Relaxed point defects in Ag2HgSiSe3S (Cm)

Each is one defect in a periodic cell, named by the atoms that it adds and removes. Nearby atoms may have rearranged, and its site needn't be the most stable one. Unless it was free, the lattice is the bulk crystal's, which may come from another functional.

One interstitial C atom (Ag12CHg6S6Se18Si6, charge +4), relaxed in r2SCAN+rVV10:
49
Lattice="-8.1724 4.0459 5.7908 -4.1772 8.0918 -5.8388 -4.1772 -8.0918 -5.8388" pbc="T T T"
S -8.543 -0.144 -10.027
Si -10.263 -0.087 -8.809
Se -6.408 -1.991 -7.47
Se -6.662 2.345 -7.503
Se -10.439 1.715 -7.4
Ag -4.64 2.039 -5.971
Ag -4.709 6.312 -6.022
Ag -12.61 1.893 -5.861
Ag -8.463 -2.339 -5.809
Ag -4.568 -1.572 -5.701
Ag -8.621 2.315 -5.655
Ag -8.348 5.922 -5.268
Se -3.95 -4.043 -4.777
Se -11.935 4.151 -4.556
Se -8.084 -0.028 -4.47
Se -3.871 4.163 -4.481
S -8.471 -4.368 -4.423
Se -7.909 8.308 -4.384
S -12.627 0.078 -4.173
S -4.422 0.342 -4.187
S -8.382 3.98 -3.883
Hg -6.137 -4.556 -3.446
Si -6.254 0.211 -3.166
Si -14.429 0.273 -3.094
Hg -14.08 4.244 -3.083
Si -10.044 -4.068 -3.049
Hg -10.228 0.146 -2.852
Si -10.277 4.106 -2.937
Hg -9.993 8.166 -2.713
Hg -5.759 3.989 -2.647
Se -5.9 -1.915 -1.984
Se -2.481 -2.092 -1.936
Se -10.02 -2.239 -1.641
Se -10.549 2.362 -1.484
Se -10.521 5.909 -1.532
Se -6.349 6.279 -1.491
Se -10.499 10.433 -1.526
C -4.164 -1.392 -1.416
Ag -3.669 0.7 -1.418
Se -6.216 1.687 -1.413
Se -2.173 2.733 -1.308
Ag -12.144 -2.448 -0.101
Ag -7.883 -1.649 -0.073
Ag -8.503 1.669 -0.078
Ag -8.506 6.239 0.07
Se -7.696 3.962 1.339
S -8.508 0.019 1.749
Si -10.428 -0.102 2.538
Hg -9.174 5.085 2.991

One interstitial C atom (Ag12CHg6S6Se18Si6), loosely relaxed in r2SCAN+rVV10:
49
Lattice="-8.1724 4.0459 5.7908 -4.1772 8.0918 -5.8388 -4.1772 -8.0918 -5.8388" pbc="T T T"
S -8.491 0.008 -10.006
Si -10.266 0.016 -8.881
Se -6.415 -2.273 -7.466
Se -6.328 2.276 -7.468
Se -10.47 1.771 -7.435
Ag -8.426 5.735 -5.863
Ag -4.462 6.324 -5.899
Ag -4.533 -6.245 -5.83
Ag -8.55 -2.393 -5.817
Ag -8.457 2.238 -5.841
Ag -4.548 -1.762 -5.734
Ag -12.484 1.539 -5.659
Ag -4.499 1.714 -5.698
Se -7.784 -0.076 -4.591
Se -12.026 4 -4.641
Se -3.69 -4.045 -4.533
Se -3.781 4.048 -4.526
Se -7.838 8.06 -4.548
S -12.571 -0.317 -4.07
S -8.424 4.002 -4.113
S -8.315 -4.048 -3.997
S -4.207 -0.046 -4.027
Si -6.046 -0.085 -3.056
Si -10.277 4.021 -3.128
Hg -14.104 4.064 -3.004
Hg -9.909 8.145 -2.952
Hg -9.78 -0.091 -2.908
Hg -5.849 4.001 -2.915
Si -10.056 -4.082 -2.836
Hg -5.685 -4.054 -2.846
Se -10.711 2.185 -1.815
Se -10.674 5.835 -1.786
Se -2.228 -2.13 -1.69
Se -6.298 -1.818 -1.579
Se -6.346 1.705 -1.641
Se -6.307 6.311 -1.625
Se -10.358 -2.253 -1.46
Se -2.455 2.271 -1.508
Se -10.296 10.296 -1.436
Ag -8.718 1.55 -0.336
Ag -8.675 6.46 -0.302
Ag -8.366 -1.67 0.138
Ag -4.605 2.26 0.214
Se -7.599 3.982 0.262
S -8.323 0.221 1.697
C -7.457 4.011 2.031
Si -10.129 0.094 2.806
Si -10.221 8.035 2.791
Hg -9.241 4.464 3.086

One interstitial C atom (Ag12CHg6S6Se18Si6, charge -2), loosely relaxed in r2SCAN+rVV10:
49
Lattice="-8.1724 4.0459 5.7908 -4.1772 8.0918 -5.8388 -4.1772 -8.0918 -5.8388" pbc="T T T"
S -8.533 0.265 -9.821
Si -10.335 0.105 -8.752
Se -6.278 2.087 -7.694
Se -6.211 -2.506 -7.328
Se -10.301 1.79 -7.174
Se -6.196 5.366 -6.462
Ag -12.561 1.522 -5.902
Ag -8.117 2.523 -5.876
Ag -8.391 -2.029 -5.845
Ag -8.258 6.729 -5.674
Se -4.163 -4.17 -4.583
Se -7.835 0.165 -4.516
S -4.333 0.248 -4.497
Se -11.965 3.89 -4.525
S -8.467 -4.052 -4.382
Se -3.637 4.306 -4.448
S -8.454 4.343 -4.263
S -12.453 -0.137 -4.113
Se -8.168 8.461 -3.86
Si -5.999 0.1 -3.155
Hg -5.938 4.135 -3.098
Si -10.201 4.236 -3.084
Hg -6.314 -4.262 -2.976
Hg -14.113 3.732 -2.938
Hg -9.95 0.189 -2.8
Hg -11.738 8.779 -2.804
Se -2.088 1.823 -1.961
Se -5.701 -1.745 -1.855
Se -10.403 6.18 -1.942
Se -10.211 -2.226 -1.728
Se -6.084 1.85 -1.699
Se -10.116 2.5 -1.56
Se -6.243 6.323 -1.582
Se -10.261 10.561 -1.595
Ag -7.825 -2.447 -0.6
Ag -12.517 -2.32 -0.299
Ag -8.513 6.31 -0.172
Ag -12.398 6.353 -0.228
Ag -3.872 1.933 -0.105
Ag -12.257 2.168 -0.082
Ag -12.33 10.912 -0.099
Ag -7.972 1.754 0.153
S -8.937 -0.451 0.755
Se -7.862 4.073 1.291
Si -10.33 -0.282 2.334
Hg -10.561 2.987 2.354
Si -6.064 4.126 2.639
Si -10.099 7.87 2.802
C -9.8 1.19 3.306

One interstitial C atom (Ag12CHg6S6Se18Si6, charge -1, atomic moments summing to 0.6 μB), relaxed in r2SCAN+rVV10:
49
Lattice="-8.1724 4.0459 5.7908 -4.1772 8.0918 -5.8388 -4.1772 -8.0918 -5.8388" pbc="T T T"
S -8.479 -0.01 -10.059
Si -10.246 -0.012 -8.915
Se -6.463 -2.19 -7.451
Se -10.476 1.751 -7.468
Se -6.273 2.273 -7.474
Ag -4.414 6.273 -5.951
Ag -8.438 2.239 -5.915
Ag -8.303 5.569 -5.908
Ag -4.542 -6.181 -5.792
Ag -8.653 -2.324 -5.8
Ag -4.51 -1.736 -5.782
Ag -4.343 1.748 -5.737
Ag -12.443 1.451 -5.63
Se -12.005 3.974 -4.708
Se -7.722 -0.06 -4.584
Se -7.814 7.982 -4.594
Se -3.691 -4.014 -4.518
Se -3.842 4.072 -4.462
S -4.11 -0.032 -4.061
S -8.427 3.927 -4.099
S -8.394 -4.047 -4.033
S -12.625 -0.329 -3.971
Si -10.298 4.007 -3.152
Si -5.948 -0.077 -3.086
Hg -14.091 4.078 -3.061
Hg -9.917 8.261 -3.042
Hg -5.76 -4.076 -2.903
Si -2.109 4.045 -2.946
Si -10.126 -4.074 -2.83
Hg -9.575 -0.172 -2.762
Hg -5.879 3.999 -2.77
Se -10.787 2.116 -1.941
Se -10.646 5.888 -1.896
Se -2.182 -2.133 -1.743
Se -6.194 -1.818 -1.605
Se -6.407 1.651 -1.648
Se -6.39 6.346 -1.621
Se -10.314 -2.273 -1.372
Se -2.51 2.352 -1.426
Se -10.228 10.297 -1.397
Ag -8.88 1.641 -0.311
Ag -8.827 6.389 -0.154
Ag -8.233 -1.685 0.107
Ag -4.751 2.159 0.293
Se -7.725 3.97 0.268
S -8.322 0.213 1.642
C -7.51 4.002 2.09
Si -10.103 0.081 2.793
Hg -9.178 4.7 3.15

One interstitial C atom (Ag12CHg6S6Se18Si6, charge +1, atomic moments summing to 0.6 μB), loosely relaxed in r2SCAN+rVV10:
49
Lattice="-8.1724 4.0459 5.7908 -4.1772 8.0918 -5.8388 -4.1772 -8.0918 -5.8388" pbc="T T T"
S -7.801 -0.759 -10.087
C -9.035 0.245 -10.014
Se -6.34 -2.125 -7.562
Se -10.549 1.905 -7.528
Se -6.558 2.293 -7.436
Ag -8.515 -2.219 -6.075
Ag -4.45 1.622 -6.052
Ag -4.387 -1.649 -5.91
Ag -8.472 5.915 -5.803
Ag -12.514 1.922 -5.698
Ag -8.69 2.114 -5.729
Ag -4.62 -6.197 -5.503
Se -11.755 4.19 -4.631
Se -8.089 8.248 -4.597
Se -3.82 -3.923 -4.538
Se -7.867 -0.068 -4.514
Se -3.724 3.846 -4.51
S -8.484 -3.846 -4.185
S -12.509 0.004 -4.177
S -8.317 4.045 -4.218
S -4.309 0.056 -4.13
Si -10.257 -4.009 -3.054
Si -14.295 0.046 -3.075
Si -10.072 4.048 -3.059
Si -6.369 8.214 -3.103
Hg -5.992 -3.891 -2.986
Si -6.105 0.075 -3.026
Hg -5.845 4.156 -3.004
Hg -10.165 8.051 -2.968
Hg -9.938 -0.097 -2.903
Hg -13.643 4.369 -2.93
Se -2.239 -2.187 -1.658
Se -6.357 1.878 -1.651
Se -10.412 2.246 -1.687
Se -6.419 6.399 -1.7
Se -10.214 10.36 -1.651
Se -10.673 -2.288 -1.593
Se -6.297 -1.695 -1.57
Se -2.204 2.325 -1.565
Se -10.338 5.803 -1.599
Ag -12.418 9.868 -0.383
Ag -8.583 -1.671 -0.25
Ag -8.476 1.614 -0.07
Ag -4.407 2.478 -0.054
Ag -8.402 6.178 0.121
Se -7.823 3.891 1.292
S -8.448 -0.108 1.683
Si -10.249 0.04 2.768
Hg -9.936 4.193 2.815

One interstitial O atom (Ag12Hg6OS6Se18Si6, charge -2), loosely relaxed in r2SCAN+rVV10:
49
Lattice="-8.1724 4.0459 5.7908 -4.1772 8.0918 -5.8388 -4.1772 -8.0918 -5.8388" pbc="T T T"
S -8.393 0.103 -9.882
Si -10.19 0.03 -8.751
Se -6.282 -2.25 -7.35
Se -10.517 1.887 -7.431
Se -6.297 2.342 -7.357
Ag -9.063 5.546 -6.2
Ag -4.453 -6.586 -6.12
Ag -12.732 1.867 -5.881
Ag -4.646 6.552 -5.859
Ag -4.231 -2.034 -5.762
Ag -8.562 2.383 -5.754
Ag -4.377 2.048 -5.594
Ag -8.251 -2.423 -5.486
Se -8.043 0.038 -4.712
Se -3.469 -4.278 -4.625
Se -12.063 4.05 -4.473
Se -7.597 7.976 -4.484
Se -3.744 4.299 -4.434
S -12.599 -0.044 -4.267
S -4.212 -0.05 -4.291
S -8.562 -4.485 -4.221
S -8.482 4.309 -4.161
Hg -10.133 0.043 -3.299
Si -14.316 0.05 -3.04
Si -10.242 4.093 -3.036
Hg -5.437 -4.159 -2.941
Hg -9.654 8.084 -2.937
Hg -14.097 4.098 -2.795
Se -6.783 1.762 -2.47
Hg -5.62 4.152 -2.494
Si -5.311 -0.021 -2.45
Se -6.636 -1.901 -2.192
Se -10.35 -2.302 -1.707
Se -2.317 -2.282 -1.674
Se -10.34 2.267 -1.658
Se -2.354 2.359 -1.575
Se -10.511 5.884 -1.618
Se -10.587 10.254 -1.624
Se -6.07 6.446 -1.349
O -4.418 0.146 -1.166
Ag -5.217 2.276 -0.299
Ag -8.116 1.753 -0.172
Ag -8.401 6.171 -0.158
Ag -8.271 -1.782 -0.067
Se -7.905 3.996 1.329
S -8.175 0.018 1.654
Si -9.974 0.004 2.75
Si -6.098 3.942 2.784
Hg -10.064 4.157 2.815

One interstitial O atom (Ag12Hg6OS6Se18Si6), loosely relaxed in r2SCAN+rVV10:
49
Lattice="-8.1724 4.0459 5.7908 -4.1772 8.0918 -5.8388 -4.1772 -8.0918 -5.8388" pbc="T T T"
S -8.409 0.013 -9.975
Se -6.255 -2.169 -7.507
Se -6.443 2.266 -7.533
Se -10.512 1.562 -7.349
Ag -8.448 -2.489 -6.036
Ag -4.56 6.547 -6
Ag -12.79 1.668 -5.911
Ag -4.47 -6.259 -5.798
Ag -8.485 1.958 -5.773
Ag -4.421 -1.734 -5.694
Ag -8.339 5.694 -5.506
Se -11.817 3.966 -4.685
Se -3.586 4.298 -4.586
Se -7.744 8.118 -4.626
Se -7.612 -0.23 -4.499
S -4.11 0.394 -4.477
Se -3.943 -3.991 -4.437
S -12.398 -0.005 -4.162
S -8.355 -3.989 -4.067
S -8.263 3.741 -4.061
Si -5.763 0.176 -3.178
Si -10.212 -4.02 -3.09
Si -14.204 0.055 -3.106
Si -10.099 3.977 -3.101
Hg -13.911 4.131 -3.085
Si -6.035 8.014 -3.065
Hg -9.85 8.161 -3.055
Hg -9.642 0.056 -2.891
Hg -5.565 4.029 -2.928
Hg -5.819 -4.226 -2.606
O -5.334 -1.126 -2.311
Se -10.332 5.848 -1.787
Se -10.536 -2.215 -1.715
Se -2.339 -2.186 -1.676
Se -6.209 1.822 -1.655
Se -10.508 2.223 -1.668
Se -2.189 2.309 -1.666
Se -6.319 6.219 -1.678
Se -10.507 10.354 -1.7
Se -6.316 -2.139 -1.103
Ag -12.516 6.331 -0.292
Ag -8.471 1.773 -0.133
Ag -4.293 2.399 0.01
Ag -8.481 6.311 -0.017
Ag -8.8 -1.905 0.14
Se -7.776 4.02 1.231
S -8.45 0.025 1.634
Si -10.244 0.062 2.731
Hg -9.968 4.096 2.698

One interstitial O atom (Ag12Hg6OS6Se18Si6, charge -1, atomic moments summing to 0.8 μB), relaxed in r2SCAN+rVV10:
49
Lattice="-8.1724 4.0459 5.7908 -4.1772 8.0918 -5.8388 -4.1772 -8.0918 -5.8388" pbc="T T T"
S -8.479 -0.109 -9.996
Si -10.225 -0.046 -8.835
Se -6.187 2.446 -7.686
Se -6.24 -2.289 -7.504
Se -10.201 1.658 -7.309
Ag -8.358 -2.355 -5.927
Ag -12.391 1.733 -5.866
Ag -7.926 2.203 -5.853
Ag -8.508 6.009 -5.886
Ag -4.406 -6.379 -5.801
Ag -4.296 -1.754 -5.773
Ag -4.854 1.438 -5.82
Ag -4.234 6.109 -5.794
Se -3.716 3.827 -4.576
Se -12.01 4.018 -4.598
Se -3.885 -4.084 -4.497
Se -7.961 -0.078 -4.473
Se -7.874 8.141 -4.406
S -12.584 -0.157 -4.274
S -8.402 4.101 -4.271
S -8.246 -4.055 -4.093
S -4.399 -0.011 -3.956
Si -10.211 4.057 -3.187
Hg -10.164 -0.075 -3.051
Hg -5.89 4.029 -3.101
Si -10.049 -4.042 -2.997
Si -6.224 -0.064 -2.967
Hg -5.832 -4.108 -2.753
Hg -14.116 4.151 -2.823
Hg -10.008 8.039 -2.833
Se -10.464 2.253 -1.839
Se -10.414 -2.276 -1.578
Se -6.325 1.803 -1.603
Se -2.196 2.254 -1.588
Se -10.554 5.741 -1.649
Se -6.257 6.215 -1.617
Se -10.265 10.366 -1.56
Se -2.134 -2.193 -1.528
Se -6.422 -1.813 -1.512
Ag -8.419 1.908 -0.206
Ag -8.497 6.136 -0.169
Ag -4.328 2.265 0.009
Ag -8.581 -1.783 0.149
O -10.121 2.331 1.197
Se -7.553 4.089 1.337
S -8.283 0.075 1.658
Si -10.145 1.016 2.127
Si -10.163 8.05 2.73
Hg -9.666 4.104 2.943

One interstitial Na atom (Ag12Hg6NaS6Se18Si6, charge +1), loosely relaxed in r2SCAN+rVV10:
49
Lattice="-8.1724 4.0459 5.7908 -4.1772 8.0918 -5.8388 -4.1772 -8.0918 -5.8388" pbc="T T T"
S -8.48 -0.004 -9.997
Si -10.272 -0.005 -8.897
Se -10.466 1.761 -7.454
Se -6.407 2.189 -7.509
Se -6.412 -2.326 -7.435
Ag -8.639 -2.293 -5.957
Ag -4.321 6.392 -5.959
Ag -4.398 -6.349 -5.904
Ag -8.485 2.304 -5.851
Ag -4.451 -1.815 -5.831
Ag -12.585 1.797 -5.837
Ag -4.536 1.932 -5.757
Ag -8.929 6.081 -5.425
Se -3.688 -4.068 -4.582
Se -8.111 -0.018 -4.579
Se -3.71 4.122 -4.568
Se -11.982 4.041 -4.532
Se -7.887 8.328 -4.53
S -8.247 -3.967 -4.157
S -12.518 -0.001 -4.155
S -4.491 0.021 -4.21
S -8.447 4.06 -4.139
Si -6.32 -0.014 -3.182
Hg -5.738 -4.13 -2.965
Si -10.016 -4.017 -3.031
Hg -14.105 3.924 -2.995
Si -10.234 4.006 -3.023
Hg -5.807 3.997 -3.002
Hg -9.975 7.968 -2.939
Hg -10.108 -0.04 -2.849
Se -6.309 -1.816 -1.701
Se -6.401 1.764 -1.672
Se -2.139 2.144 -1.736
Se -6.433 6.265 -1.722
Se -10.326 10.328 -1.69
Na -3.887 -0.025 -1.586
Se -10.443 2.257 -1.568
Se -10.544 5.791 -1.605
Se -2.284 -2.397 -1.492
Se -10.292 -2.312 -1.524
Ag -4.335 2.652 -0.264
Ag -8.568 6.444 -0.106
Ag -8.288 -1.738 0.079
Ag -8.466 1.98 0.073
Se -7.556 4.227 1.254
S -8.328 0.116 1.699
Si -10.148 -0.069 2.739
Si -10.153 8.046 2.756
Hg -9.29 3.502 2.955

One interstitial Na atom (Ag12Hg6NaS6Se18Si6, charge -1), loosely relaxed in r2SCAN+rVV10:
49
Lattice="-8.1724 4.0459 5.7908 -4.1772 8.0918 -5.8388 -4.1772 -8.0918 -5.8388" pbc="T T T"
S -8.424 0.032 -10.076
Si -10.178 0.024 -8.886
Se -6.38 -2.243 -7.422
Se -10.283 1.78 -7.426
Se -6.321 2.247 -7.407
Ag -4.265 1.842 -5.851
Ag -12.472 1.856 -5.943
Ag -8.495 -2.408 -5.824
Ag -4.403 -1.806 -5.784
Ag -8.277 5.903 -5.83
Ag -4.462 6.134 -5.751
Ag -4.601 -6.064 -5.716
Ag -8.349 2.086 -5.679
Se -7.74 8.188 -4.569
Se -3.59 -3.989 -4.479
Se -11.968 4.055 -4.53
Se -8.203 -0.157 -4.359
Se -3.866 4 -4.382
S -12.691 0.041 -4.254
S -4.757 0.028 -4.16
S -8.427 4.054 -4.188
S -7.903 -4.114 -4.048
Si -9.762 -4.054 -3.066
Si -10.207 4.046 -3.054
Hg -10.408 -0.084 -2.953
Hg -14.096 4.05 -2.966
Si -14.221 8.114 -2.977
Hg -9.831 8.144 -3.006
Si -6.412 -0.038 -2.927
Hg -5.599 -3.941 -2.808
Hg -6.015 3.995 -2.787
Se -2.13 -2.145 -1.727
Se -2.199 2.155 -1.74
Se -10.328 5.895 -1.695
Se -10.319 10.364 -1.663
Se -10.373 -2.38 -1.582
Se -10.442 2.254 -1.647
Se -6.296 6.365 -1.608
Se -6.46 1.742 -1.487
Se -6.275 -1.773 -1.433
Ag -4.277 2.382 -0.118
Ag -8.474 -1.75 0.039
Ag -8.416 6.136 0.143
Ag -8.557 1.906 0.186
Se -7.002 4.046 1.051
Hg -10.233 4.074 1.147
S -8.266 0.013 1.731
Si -10.229 8.079 2.837
Na -8.559 4.07 3.517

One interstitial Na atom (Ag12Hg6NaS6Se18Si6, atomic moments summing to 0.7 μB), loosely relaxed in r2SCAN+rVV10:
49
Lattice="-8.1724 4.0459 5.7908 -4.1772 8.0918 -5.8388 -4.1772 -8.0918 -5.8388" pbc="T T T"
S -8.463 -0.021 -9.971
Se -6.41 -2.173 -7.513
Se -10.539 1.781 -7.528
Se -6.424 2.151 -7.519
Ag -4.417 -6.449 -5.953
Ag -8.597 -2.261 -5.988
Ag -4.347 6.424 -5.993
Ag -8.572 2.312 -5.924
Ag -4.512 -1.957 -5.766
Ag -12.607 1.773 -5.808
Ag -4.508 1.959 -5.803
Ag -8.587 5.755 -5.723
Se -3.678 -4.172 -4.618
Se -8.118 0.001 -4.577
Se -11.836 4.054 -4.633
Se -3.741 4.162 -4.594
Se -7.895 8.134 -4.585
S -4.499 0.013 -4.28
S -8.189 -3.938 -4.193
S -12.557 -0.027 -4.146
S -8.375 3.955 -4.086
Si -6.301 -0.007 -3.206
Si -9.989 -4.026 -3.125
Si -14.381 0.06 -3.085
Si -6.096 8.085 -3.098
Hg -5.723 -4.064 -2.991
Hg -13.874 4.037 -3.006
Si -10.184 4.016 -3.026
Hg -10.113 0.042 -2.857
Hg -5.781 4.035 -2.947
Hg -9.959 8.008 -2.945
Se -6.286 -1.776 -1.699
Na -3.749 -0.018 -1.702
Se -6.39 1.752 -1.691
Se -6.438 6.304 -1.696
Se -10.294 10.347 -1.718
Se -10.321 -2.301 -1.627
Se -2.264 2.405 -1.587
Se -10.48 5.808 -1.616
Se -2.263 -2.456 -1.543
Se -10.48 2.291 -1.544
Ag -8.365 -1.715 -0.012
Ag -8.484 1.826 0.045
Ag -4.454 2.417 -0.023
Ag -8.536 6.266 0.025
Se -7.476 4.06 1.143
S -8.334 0.025 1.72
Si -10.17 -0.077 2.759
Hg -9.103 4.014 3.29

One interstitial Ni atom (Ag12Hg6NiS6Se18Si6, charge +2, atomic moments summing to 1.8 μB), loosely relaxed in r2SCAN+rVV10:
49
Lattice="-8.1724 4.0459 5.7908 -4.1772 8.0918 -5.8388 -4.1772 -8.0918 -5.8388" pbc="T T T"
S -8.438 0.042 -9.981
Si -10.236 0.022 -8.898
Se -10.579 1.783 -7.487
Se -6.319 -2.332 -7.416
Se -6.311 2.266 -7.425
Ag -8.535 2.335 -6.02
Ag -4.408 -6.35 -5.949
Ag -8.506 -2.278 -5.944
Ag -4.403 6.379 -5.871
Ag -4.288 -1.837 -5.834
Ag -12.66 1.747 -5.787
Ag -4.345 1.798 -5.752
Ag -8.457 5.859 -5.765
Se -8.128 0.033 -4.628
Se -3.744 4.08 -4.568
Se -3.707 -4.091 -4.549
Se -11.944 3.997 -4.535
Se -7.896 8.091 -4.524
S -12.566 -0.096 -4.156
S -8.395 3.983 -4.186
S -8.27 -3.955 -4.148
S -4.466 -0.039 -4.101
Si -6.386 -0.003 -3.208
Si -10.18 4.025 -3.051
Hg -5.882 4.144 -3.062
Hg -5.777 -4.107 -2.967
Si -10.057 -4.021 -3.036
Hg -14.061 4.012 -2.967
Hg -10.159 0.019 -2.913
Hg -10.013 8.084 -2.895
Ni -4.235 0.087 -1.775
Se -2.226 -2.201 -1.659
Se -6.246 -1.721 -1.655
Se -6.217 1.763 -1.702
Se -2.277 2.081 -1.697
Se -10.459 5.811 -1.652
Se -6.329 6.325 -1.661
Se -10.326 -2.263 -1.586
Se -10.314 2.281 -1.571
Se -10.385 10.372 -1.64
Ag -8.479 6.321 -0.106
Ag -8.342 -1.823 0.026
Ag -8.297 1.84 0
Ag -4.286 2.266 0.125
Se -7.536 4.112 1.188
S -8.32 0.03 1.669
Si -10.128 -0.028 2.736
Si -10.2 8.048 2.75
Hg -9.442 3.942 2.872

One interstitial Ni atom (Ag12Hg6NiS6Se18Si6, charge +4), loosely relaxed in r2SCAN+rVV10:
49
Lattice="-8.1724 4.0459 5.7908 -4.1772 8.0918 -5.8388 -4.1772 -8.0918 -5.8388" pbc="T T T"
S -8.48 0.148 -9.971
Si -10.289 0.115 -8.892
Se -10.625 1.864 -7.458
Se -6.399 -2.404 -7.353
Se -6.233 2.229 -7.43
Ag -8.483 2.306 -6.111
Ag -4.468 -6.259 -5.984
Ag -4.274 -1.845 -5.894
Ag -8.596 -2.283 -5.83
Ag -8.269 5.772 -5.84
Ag -4.39 6.466 -5.806
Ag -4.258 1.735 -5.697
Ag -12.704 1.758 -5.75
Se -8.209 0.034 -4.652
Se -3.827 4.103 -4.621
Se -3.742 -4.065 -4.531
Se -12.008 3.978 -4.471
Se -7.951 8.014 -4.497
S -8.45 3.952 -4.24
S -8.225 -4.002 -4.115
S -12.624 -0.073 -4.099
S -4.476 -0.068 -4.111
Si -6.423 0.02 -3.26
Hg -5.992 4.249 -3.135
Si -10.045 -4.042 -3.03
Si -10.202 4.02 -3.037
Hg -14.156 3.923 -2.916
Hg -10.126 8.065 -2.907
Hg -5.705 -3.969 -2.801
Hg -10.195 0.029 -2.848
Ni -4.254 0.36 -1.817
Se -6.185 1.845 -1.818
Se -2.341 1.968 -1.797
Se -2.115 -2.282 -1.683
Se -6.311 6.394 -1.659
Se -10.342 -2.281 -1.575
Se -6.159 -1.549 -1.592
Se -10.374 5.798 -1.604
Se -10.41 10.365 -1.633
Se -10.235 2.288 -1.519
Ag -8.263 -1.933 -0.036
Ag -8.108 1.781 -0.043
Ag -8.402 6.342 -0.028
Ag -4.207 2.183 0.213
Se -7.487 4.1 1.148
S -8.328 -0.041 1.576
Si -10.099 -0.091 2.705
Si -10.304 8.038 2.727
Hg -9.409 3.781 2.758

One interstitial Ni atom (Ag12Hg6NiS6Se18Si6), loosely relaxed in r2SCAN+rVV10:
49
Lattice="-8.1724 4.0459 5.7908 -4.1772 8.0918 -5.8388 -4.1772 -8.0918 -5.8388" pbc="T T T"
S -8.47 0.027 -9.926
Si -6.302 -3.938 -8.776
Si -10.267 0.002 -8.829
Se -6.305 -2.146 -7.362
Se -10.504 1.788 -7.43
Se -6.17 2.344 -7.292
Ag -8.422 5.802 -6.187
Ag -4.718 -6.689 -6.113
Ag -12.628 1.503 -5.87
Ag -8.418 2.268 -5.927
Ag -4.55 6.481 -5.949
Ag -8.471 -2.243 -5.825
Ag -4.195 1.845 -5.476
Se -3.66 -4.36 -4.465
Se -8.216 0.036 -4.458
Se -3.806 4.246 -4.513
Se -7.846 7.921 -4.507
Se -11.938 3.769 -4.436
S -4.67 -0.337 -4.33
S -8.449 4.136 -4.265
S -8.243 -3.923 -3.987
S -12.631 -0.114 -4.012
Si -6.381 -0.163 -3.112
Hg -6.069 4.167 -3.07
Si -10.083 -4.032 -2.985
Si -10.154 4.035 -3.008
Hg -9.993 8.128 -2.978
Ni -3.78 1.006 -2.866
Hg -5.648 -3.992 -2.838
Hg -14.028 4.193 -2.85
Hg -10.199 0.028 -2.707
Se -2.154 -2.081 -1.895
Se -5.916 1.719 -1.857
Se -10.502 5.848 -1.658
Se -10.403 10.354 -1.591
Se -10.538 -2.318 -1.521
Se -6.515 -1.834 -1.544
Se -2.548 2.42 -1.496
Se -6.312 6.321 -1.547
Se -10.023 2.349 -1.431
Ag -12.273 1.759 -0.191
Ag -8.553 6.362 -0.051
Ag -7.839 1.697 0.027
Ag -8.604 -2.134 0.199
Ag -4.441 2.157 0.52
Se -7.365 4.055 1.083
S -8.307 -0.121 1.625
Hg -9.752 4.379 2.081
Si -10.074 0.021 2.8

One interstitial Ni atom (Ag12Hg6NiS6Se18Si6, charge +1, atomic moments summing to 0.9 μB), loosely relaxed in r2SCAN+rVV10:
49
Lattice="-8.1724 4.0459 5.7908 -4.1772 8.0918 -5.8388 -4.1772 -8.0918 -5.8388" pbc="T T T"
S -8.434 0.002 -9.989
Si -10.241 0.013 -8.716
Se -6.424 2.206 -7.568
Se -6.406 -2.209 -7.519
Se -10.385 1.838 -7.378
Ag -4.428 -6.367 -5.962
Ag -4.36 -1.857 -5.964
Ag -12.576 1.816 -5.902
Ag -4.444 1.924 -5.928
Ag -4.501 6.355 -5.923
Ag -8.157 6.187 -5.8
Ag -8.44 -2.273 -5.745
Ag -8.425 2.233 -5.731
Ni -6.258 8.133 -5.069
Se -3.856 -4.095 -4.627
Se -11.775 4.095 -4.637
Se -3.702 4.114 -4.608
Se -7.767 -0.022 -4.524
S -4.285 0.018 -4.33
S -8.39 -4.183 -4.224
S -12.462 0.089 -4.162
S -8.269 4.157 -4.224
Se -8.271 8.104 -4.045
Si -5.984 -0.004 -3.059
Si -14.296 0.061 -3.144
Si -10.055 4.071 -3.107
Hg -5.942 -4.033 -2.996
Hg -9.884 -0.002 -2.957
Hg -13.754 4.023 -2.964
Hg -5.801 4.041 -3.007
Hg -10.84 8.053 -2.638
Se -2.159 -2.243 -1.817
Se -2.149 2.23 -1.779
Se -10.404 -2.285 -1.718
Se -10.325 2.273 -1.703
Se -6.068 -1.779 -1.615
Se -6.104 1.784 -1.64
Se -6.208 6.261 -1.565
Se -10.419 10.403 -1.576
Se -10.315 5.75 -1.542
Ag -8.307 -1.87 -0.279
Ag -8.289 1.791 -0.172
Ag -4.021 1.897 0.002
Ag -8.331 6.387 0.019
Se -7.725 4.023 1.188
S -8.515 -0.077 1.445
Hg -9.995 4.057 2.495
Si -10.27 -0.061 2.635
Si -6.008 4.007 2.72
